Relaxed surfaces of ZrAs2 (Pnma)

Miller indices refer to the conventional cell with roughly a = 6.8 Å, b = 3.7 Å, c = 9.1 Å. A slab's termination, or an adsorbate's site, needn't be the most stable one. Unless it was free, the lattice is the bulk crystal's, which may come from another functional.

A (210) slab (40 As and 20 Zr atoms), relaxed in r2SCAN:
60
Lattice="9.0864 0 0 0 10.0915 0 0 0 26.0618" pbc="T T F"
As 0.36 2.411 7.722
As 4.183 7.457 7.722
Zr 7.686 0.334 7.845
As 5.992 2.566 7.805
Zr 5.944 5.38 7.845
As 7.638 7.612 7.805
As 8.729 4.817 7.946
As 4.901 9.863 7.946
As 3.174 4.788 8.207
As 1.37 9.834 8.207
Zr 3.026 1.962 8.598
Zr 1.517 7.007 8.598
Zr 7.694 3.084 10.024
Zr 5.935 8.129 10.024
As 4.158 0.13 10.429
As 7.706 0.275 10.435
As 0.385 5.176 10.429
As 5.924 5.321 10.435
As 4.988 2.584 10.474
As 8.642 7.629 10.474
As 1.372 2.454 10.719
As 3.171 7.5 10.719
Zr 3.117 4.678 10.995
Zr 1.427 9.724 10.995
Zr 6 0.776 12.559
Zr 7.63 5.822 12.559
As 4.167 2.869 12.934
As 7.737 3.002 12.877
As 0.376 7.914 12.934
As 5.893 8.047 12.877
As 8.71 0.288 13.128
As 4.919 5.334 13.128
As 3.194 0.155 13.185
As 1.35 5.201 13.185
Zr 1.456 2.381 13.502
Zr 3.087 7.426 13.502
Zr 5.97 3.524 15.066
Zr 7.66 8.57 15.066
As 5.915 0.702 15.342
As 7.715 5.748 15.342
As 0.445 0.573 15.588
As 3.163 2.882 15.627
As 8.701 3.027 15.633
As 4.098 5.619 15.588
As 1.381 7.927 15.627
As 4.928 8.073 15.633
Zr 3.151 0.073 16.038
Zr 1.392 5.119 16.038
Zr 7.569 1.195 17.464
Zr 6.06 6.241 17.464
As 5.913 3.414 17.855
As 7.717 8.46 17.855
As 0.358 3.386 18.115
As 4.185 8.431 18.115
Zr 3.142 2.823 18.217
Zr 1.401 7.868 18.217
As 1.449 0.591 18.257
As 4.903 0.746 18.34
As 3.095 5.637 18.257
As 8.726 5.792 18.34

A (210) slab (40 As and 20 Zr atoms), relaxed in r2SCAN:
60
Lattice="9.0864 0 0 0 10.0915 0 0 0 27.4984" pbc="T T F"
As 2.613 4.47 7.546
As 0.089 4.661 7.528
As 1.93 9.515 7.546
As 4.455 9.707 7.528
Zr 2.887 1.849 8.229
Zr 1.656 6.895 8.229
Zr 7.749 3.097 9.649
Zr 5.88 8.143 9.649
As 7.658 0.257 9.712
As 5.032 2.686 9.703
As 5.971 5.303 9.712
As 8.597 7.731 9.703
As 4.178 0.198 9.97
As 0.365 5.244 9.97
As 1.315 2.381 10.246
As 3.228 7.427 10.246
Zr 3.071 4.615 10.489
Zr 1.472 9.661 10.489
Zr 6.008 0.825 11.989
Zr 7.621 5.871 11.989
As 7.751 3.052 12.337
As 5.878 8.098 12.337
As 4.201 2.907 12.44
As 0.342 7.953 12.44
As 8.684 0.25 12.464
As 4.946 5.296 12.464
As 3.193 0.09 12.691
As 1.35 5.136 12.691
Zr 1.467 2.326 13.006
Zr 3.076 7.372 13.006
Zr 6.01 3.565 14.492
Zr 7.619 8.611 14.492
As 5.893 0.755 14.807
As 7.737 5.801 14.807
As 0.403 0.595 15.035
As 4.141 5.641 15.035
As 8.745 2.984 15.058
As 4.885 8.03 15.058
As 3.208 2.839 15.162
As 1.335 7.885 15.162
Zr 3.078 0.02 15.509
Zr 1.465 5.066 15.509
Zr 7.614 1.276 17.009
Zr 6.015 6.322 17.009
As 5.858 3.51 17.253
As 7.772 8.556 17.253
As 4.908 0.648 17.528
As 8.721 5.693 17.528
As 1.428 0.588 17.786
Zr 3.206 2.794 17.849
As 0.489 3.205 17.796
As 3.115 5.634 17.786
Zr 1.337 7.84 17.849
As 4.054 8.251 17.796
Zr 7.43 4.042 19.269
Zr 6.2 9.088 19.269
As 4.632 1.23 19.971
As 7.157 1.421 19.953
As 8.998 6.275 19.971
As 6.473 6.467 19.953

A (001) slab (16 As and 8 Zr atoms), relaxed in r2SCAN with the first 12 atoms held:
24
Lattice="3.7143 0 0 0 6.8304 0 0 0 32.2037" pbc="T T F"
As 0.929 0.805 12.043
As 2.786 6.025 12.806
As 0.929 3.992 13.775
Zr 2.786 1.878 13.889
Zr 2.786 5.293 15.503
As 0.929 0.577 15.617
As 2.786 2.61 16.586
As 0.929 4.22 17.349
As 2.786 6.253 18.318
Zr 0.929 1.537 18.433
Zr 0.929 4.952 20.046
As 2.786 2.838 20.161
As 2.786 2.519 7.423
As 0.929 4.078 8.071
As 2.786 6.215 9.26
Zr 0.929 1.526 9.408
Zr 0.929 4.932 10.913
As 2.786 2.818 11.084
As 0.929 0.849 21.14
As 2.786 5.974 21.839
Zr 2.786 1.729 23.136
As 0.929 3.625 23.753
Zr 2.786 5.409 24.384
As 0.929 0.458 24.782

A (102) slab (24 As and 12 Zr atoms), relaxed in r2SCAN with the first 14 atoms held:
36
Lattice="3.7143 0 0 0 16.4067 0 0 0 26.0293" pbc="T T F"
As 0.929 5.092 10.964
As 2.786 7.322 11.283
As 0.929 9.085 11.54
As 2.786 11.315 11.859
As 2.786 15.178 12.216
As 2.786 2.384 12.539
Zr 0.929 13.138 12.934
Zr 2.786 5.219 13.123
Zr 0.929 0.468 13.482
Zr 2.786 8.956 13.671
As 0.929 3.303 14.066
As 0.929 6.915 14.389
As 0.929 10.779 14.747
As 2.786 13.009 15.066
As 0.929 3.281 7.514
As 2.786 1.56 7.602
As 2.786 5.602 8.2
As 2.786 9.462 8.49
As 2.786 13.324 8.541
Zr 0.929 7.393 9.16
Zr 2.786 16.058 9.547
Zr 0.929 11.091 9.682
Zr 2.786 3.311 9.825
As 0.929 13.946 10.144
As 0.929 1.318 10.64
As 0.929 14.755 15.294
As 2.786 0.566 15.574
As 2.786 8.2 16.492
Zr 0.929 2.203 16.76
Zr 0.929 6.049 16.934
Zr 2.786 11.039 16.936
As 2.786 4.187 17.271
Zr 2.786 14.775 17.428
As 0.929 8.642 18.115
As 0.929 12.65 18.1
As 0.929 0.146 18.414

A (101) slab (16 As and 8 Zr atoms), relaxed in r2SCAN:
24
Lattice="3.7143 0 0 0 11.3674 0 0 0 25.223" pbc="T T F"
As 2.786 5.851 7.562
Zr 0.929 3.94 7.843
As 0.929 1.115 8.46
As 2.786 9.255 8.869
Zr 0.929 7.027 9.335
As 2.786 2.748 9.471
As 0.929 4.488 10.408
Zr 2.786 0.283 10.541
As 0.929 9.493 10.646
As 2.786 6.443 11.352
As 0.929 1.446 12.318
Zr 2.786 3.565 12.264
As 2.786 9.922 12.905
Zr 0.929 7.803 12.959
As 0.929 4.924 13.871
As 2.786 1.875 14.577
Zr 0.929 11.084 14.682
As 2.786 6.879 14.815
As 0.929 8.619 15.752
Zr 2.786 4.341 15.888
As 0.929 2.113 16.354
As 2.786 10.252 16.763
Zr 2.786 7.427 17.38
As 0.929 5.516 17.661

A (001) slab (32 As and 16 Zr atoms), relaxed in r2SCAN with the first 28 atoms held:
48
Lattice="3.7143 0 0 0 13.6608 0 0 0 33.9355" pbc="T T F"
As 0.929 0.805 12.043
As 0.929 7.636 12.043
As 2.786 6.025 12.806
As 2.786 12.856 12.806
As 0.929 3.992 13.775
As 0.929 10.822 13.775
Zr 2.786 1.878 13.889
Zr 2.786 8.709 13.889
Zr 2.786 5.293 15.503
Zr 2.786 12.124 15.503
As 0.929 0.577 15.617
As 0.929 7.407 15.617
As 2.786 2.61 16.586
As 2.786 9.44 16.586
As 0.929 4.22 17.349
As 0.929 11.051 17.349
As 2.786 6.253 18.318
As 2.786 13.084 18.318
Zr 0.929 1.537 18.433
Zr 0.929 8.367 18.433
Zr 0.929 4.952 20.046
Zr 0.929 11.782 20.046
As 2.786 2.838 20.161
As 2.786 9.669 20.161
As 0.929 0.805 21.13
As 0.929 7.636 21.13
As 2.786 6.025 21.892
As 2.786 12.856 21.892
As 2.786 9.314 7.346
As 0.929 10.839 8.012
As 2.786 6.322 9.213
As 2.786 13.105 9.23
Zr 0.929 8.374 9.395
Zr 0.929 1.369 9.508
As 2.786 3.153 10.155
Zr 0.929 5.089 10.804
Zr 0.929 11.746 10.86
As 2.786 9.675 11.08
As 0.929 3.986 22.856
Zr 2.786 1.915 23.076
Zr 2.786 8.572 23.131
As 0.929 10.507 23.78
Zr 2.786 12.292 24.427
Zr 2.786 5.287 24.541
As 0.929 0.556 24.705
As 0.929 7.339 24.722
As 2.786 2.821 25.924
As 0.929 4.347 26.589

A (102) slab (48 As and 24 Zr atoms), relaxed in r2SCAN with the first 28 atoms held:
72
Lattice="3.7143 0 0 0 32.8134 0 0 0 26.6052" pbc="T T F"
As 2.786 7.322 11.283
As 2.786 23.728 11.283
As 0.929 9.085 11.54
As 0.929 25.492 11.54
As 2.786 11.315 11.859
As 2.786 27.721 11.859
As 2.786 15.178 12.216
As 2.786 31.585 12.216
As 2.786 2.384 12.539
As 2.786 18.791 12.539
Zr 0.929 13.138 12.934
Zr 0.929 29.545 12.934
Zr 2.786 5.219 13.123
Zr 2.786 21.626 13.123
Zr 0.929 0.468 13.482
Zr 0.929 16.875 13.482
Zr 2.786 8.956 13.671
Zr 2.786 25.363 13.671
As 0.929 3.303 14.066
As 0.929 19.709 14.066
As 0.929 6.915 14.389
As 0.929 23.322 14.389
As 0.929 10.779 14.747
As 0.929 27.186 14.747
As 2.786 13.009 15.066
As 2.786 29.416 15.066
As 0.929 14.772 15.322
As 0.929 31.179 15.322
As 0.929 3.268 7.508
As 2.786 1.569 7.585
As 2.786 5.625 8.224
As 2.786 21.941 8.19
As 2.786 9.505 8.5
As 2.786 13.478 8.506
As 2.786 25.831 8.497
As 2.786 29.687 8.535
Zr 0.929 7.418 9.163
Zr 0.929 23.742 9.17
As 0.929 17.939 9.295
Zr 2.786 32.442 9.523
Zr 0.929 11.1 9.689
Zr 2.786 16.089 9.686
Zr 0.929 27.481 9.679
Zr 2.786 3.293 9.831
Zr 2.786 19.902 9.855
As 0.929 13.938 10.129
As 0.929 30.337 10.138
As 0.929 1.275 10.583
As 0.929 5.136 10.971
As 0.929 21.543 11.039
As 2.786 0.551 15.634
As 2.786 16.958 15.566
As 2.786 4.412 16.022
As 2.786 8.164 16.467
As 2.786 24.563 16.476
Zr 0.929 18.599 16.75
Zr 0.929 2.394 16.774
Zr 2.786 11.019 16.926
Zr 0.929 22.412 16.919
Zr 2.786 27.4 16.916
Zr 0.929 6.058 17.082
As 2.786 20.562 17.311
Zr 2.786 14.758 17.435
Zr 2.786 31.083 17.442
As 0.929 8.814 18.07
As 0.929 12.67 18.108
As 0.929 25.022 18.099
As 0.929 28.995 18.106
As 0.929 0.062 18.381
As 0.929 16.559 18.415
As 0.929 4.118 19.02
As 2.786 2.419 19.097

A (001) slab (8 As and 4 Zr atoms), relaxed in RPBE with the first 7 atoms held:
12
Lattice="3.746 0 0 0 6.8885 0 0 0 23.2149" pbc="T T F"
As 2.81 2.494 6.188
As 0.937 4.112 6.824
As 2.81 6.255 8.089
Zr 0.937 1.532 8.186
Zr 0.937 5.012 9.739
As 2.81 2.874 9.874
As 0.937 0.824 10.84
As 2.81 6.012 11.606
Zr 2.81 1.745 12.855
As 0.937 3.635 13.564
Zr 2.81 5.456 14.183
As 0.937 0.462 14.535

A (001) slab with CO added as an adsorbate (16 As, 1 C, 1 O and 8 Zr atoms), relaxed in RPBE with the first 14 atoms held:
26
Lattice="-7.4921 0 0 -3.746 -6.8885 0 0 0 23.2149" pbc="T T F"
As -8.429 -4.395 6.188
As -4.683 -4.395 6.188
As -6.556 -2.777 6.824
As -2.81 -2.777 6.824
As -4.683 -0.633 8.089
As -0.937 -0.633 8.089
Zr -10.302 -5.357 8.186
Zr -6.556 -5.357 8.186
Zr -6.556 -1.877 9.739
Zr -2.81 -1.877 9.739
As -8.429 -4.015 9.874
As -4.683 -4.015 9.874
As -10.302 -6.064 10.84
As -6.556 -6.064 10.84
As -4.683 -0.868 11.623
As -0.937 -0.886 11.611
Zr -4.683 -5.133 12.83
Zr -8.429 -5.151 12.862
As -6.557 -3.214 13.508
As -2.809 -3.215 13.511
Zr -0.937 -1.393 14.197
Zr -4.682 -1.423 14.299
As -10.312 -6.382 14.554
As -6.545 -6.382 14.554
C -4.693 -2.501 16.397
O -4.699 -3.075 17.394

A (001) slab with CO added as an adsorbate (16 As, 1 C, 1 O and 8 Zr atoms), relaxed in RPBE with the first 16 atoms held:
26
Lattice="-7.4921 0 0 -3.746 -6.8885 0 0 0 23.2149" pbc="T T F"
As -10.302 -6.385 6.18
As -6.556 -6.385 6.18
Zr -4.683 -1.392 6.528
Zr -0.937 -1.392 6.528
As -6.556 -3.208 7.169
As -2.81 -3.208 7.169
Zr -8.429 -5.104 7.869
Zr -4.683 -5.104 7.869
As -4.683 -0.824 9.1
As -0.937 -0.824 9.1
As -10.302 -6.064 9.874
As -6.556 -6.064 9.874
As -8.429 -4.015 10.84
As -4.683 -4.015 10.84
Zr -6.556 -1.877 10.976
Zr -2.81 -1.877 10.976
Zr -10.302 -5.34 12.536
Zr -6.555 -5.352 12.61
As -4.714 -0.626 12.622
As -0.903 -0.63 12.625
As -2.81 -2.718 13.765
As -6.556 -2.696 13.906
As -8.492 -4.276 14.562
As -4.617 -4.273 14.565
C -6.555 -6.319 14.727
O -6.55 -6.781 15.783

A (001) slab (16 As and 8 Zr atoms), relaxed in RPBE with the first 14 atoms held:
24
Lattice="-7.4921 0 0 -3.746 -6.8885 0 0 0 23.2149" pbc="T T F"
As -8.429 -4.395 6.188
As -4.683 -4.395 6.188
As -6.556 -2.777 6.824
As -2.81 -2.777 6.824
As -4.683 -0.633 8.089
As -0.937 -0.633 8.089
Zr -10.302 -5.357 8.186
Zr -6.556 -5.357 8.186
Zr -6.556 -1.877 9.739
Zr -2.81 -1.877 9.739
As -8.429 -4.015 9.874
As -4.683 -4.015 9.874
As -10.302 -6.064 10.84
As -6.556 -6.064 10.84
As -4.683 -0.879 11.605
As -0.937 -0.879 11.605
Zr -8.429 -5.147 12.854
Zr -4.683 -5.147 12.854
As -6.556 -3.258 13.569
As -2.81 -3.26 13.573
Zr -4.682 -1.435 14.182
Zr -0.937 -1.436 14.182
As -10.302 -6.431 14.532
As -6.556 -6.431 14.532
